Relaxed surfaces of Zr2Fe3Si (P63/mmc)

Miller indices refer to the conventional cell with roughly a = 5.0 Å, c = 8.2 Å. A slab's termination, or an adsorbate's site, needn't be the most stable one. Unless it was free, the lattice is the bulk crystal's, which may come from another functional.

A (11-20) slab with O added as an adsorbate (24 Fe, 1 O, 8 Si and 16 Zr atoms, net moment 37.8 μB), relaxed in RPBE with the first 26 atoms held:
49
Lattice="8.131 0 0 0 8.6914 0 0 0 24.9892" pbc="T T F"
Fe 2.033 3.743 6.404
Fe 6.098 4.948 6.404
Zr 4.521 2.846 7.513
Zr 7.676 2.846 7.513
Zr 0.455 5.846 7.513
Zr 3.61 5.846 7.513
Si 0 0 7.597
Si 4.065 0 7.597
Fe 2.033 1.43 7.563
Fe 6.098 7.261 7.563
Fe 6.098 0.77 8.719
Fe 2.033 3.605 8.695
Fe 6.098 5.086 8.695
Fe 2.033 7.921 8.719
Zr 0.517 1.445 10.016
Zr 3.548 1.445 10.016
Fe 6.098 2.871 9.973
Si 0 4.346 9.967
Si 4.065 4.346 9.967
Fe 2.033 5.82 9.973
Zr 4.583 7.247 10.016
Zr 7.614 7.247 10.016
Fe 6.098 0.746 11.225
Fe 2.033 7.945 11.225
Fe 2.033 3.599 11.264
Fe 6.098 5.092 11.264
Fe 2.033 1.469 12.51
Zr 4.579 2.898 12.461
Zr 7.618 2.898 12.461
Zr 0.515 5.793 12.482
Zr 3.55 5.793 12.482
Fe 6.098 7.222 12.544
Si 4.067 8.68 12.534
Si 8.129 8.68 12.534
Fe 6.098 5.119 13.735
Fe 6.098 0.774 13.776
Fe 2.033 3.563 13.767
Fe 2.033 7.948 13.786
Fe 6.098 2.917 14.929
Si 0 4.336 14.872
Si 4.066 4.336 14.872
Fe 2.033 5.767 14.919
Zr 0.464 1.503 14.966
Zr 3.601 1.503 14.966
Zr 4.549 7.141 15.108
Zr 7.647 7.141 15.108
Fe 6.098 0.712 16.118
Fe 2.033 8.062 16.063
O 6.099 7.525 16.46

A (11-20) slab (24 Fe, 8 Si and 16 Zr atoms, net moment 37.9 μB), relaxed in RPBE with the first 26 atoms held:
48
Lattice="8.131 0 0 0 8.6914 0 0 0 24.9892" pbc="T T F"
Fe 2.033 3.743 6.404
Fe 6.098 4.948 6.404
Zr 4.521 2.846 7.513
Zr 7.676 2.846 7.513
Zr 0.455 5.846 7.513
Zr 3.61 5.846 7.513
Si 0 0 7.597
Si 4.065 0 7.597
Fe 2.033 1.43 7.563
Fe 6.098 7.261 7.563
Fe 6.098 0.77 8.719
Fe 2.033 3.605 8.695
Fe 6.098 5.086 8.695
Fe 2.033 7.921 8.719
Zr 0.517 1.445 10.016
Zr 3.548 1.445 10.016
Fe 6.098 2.871 9.973
Si 0 4.346 9.967
Si 4.065 4.346 9.967
Fe 2.033 5.82 9.973
Zr 4.583 7.247 10.016
Zr 7.614 7.247 10.016
Fe 6.098 0.746 11.225
Fe 2.033 7.945 11.225
Fe 2.033 3.599 11.264
Fe 6.098 5.092 11.264
Si 0 0 12.522
Si 4.066 0 12.522
Fe 2.033 1.475 12.516
Zr 4.583 2.901 12.473
Zr 7.614 2.901 12.473
Zr 0.518 5.791 12.473
Zr 3.548 5.791 12.473
Fe 6.098 7.217 12.516
Fe 6.098 0.74 13.793
Fe 2.033 3.575 13.771
Fe 6.098 5.116 13.772
Fe 2.033 7.951 13.792
Fe 6.098 2.914 14.923
Si 0.001 4.346 14.893
Si 4.065 4.346 14.893
Fe 2.033 5.778 14.924
Zr 0.457 1.5 14.977
Zr 3.608 1.5 14.977
Zr 4.523 7.191 14.976
Zr 7.674 7.191 14.976
Fe 6.098 0.6 16.086
Fe 2.033 8.091 16.084
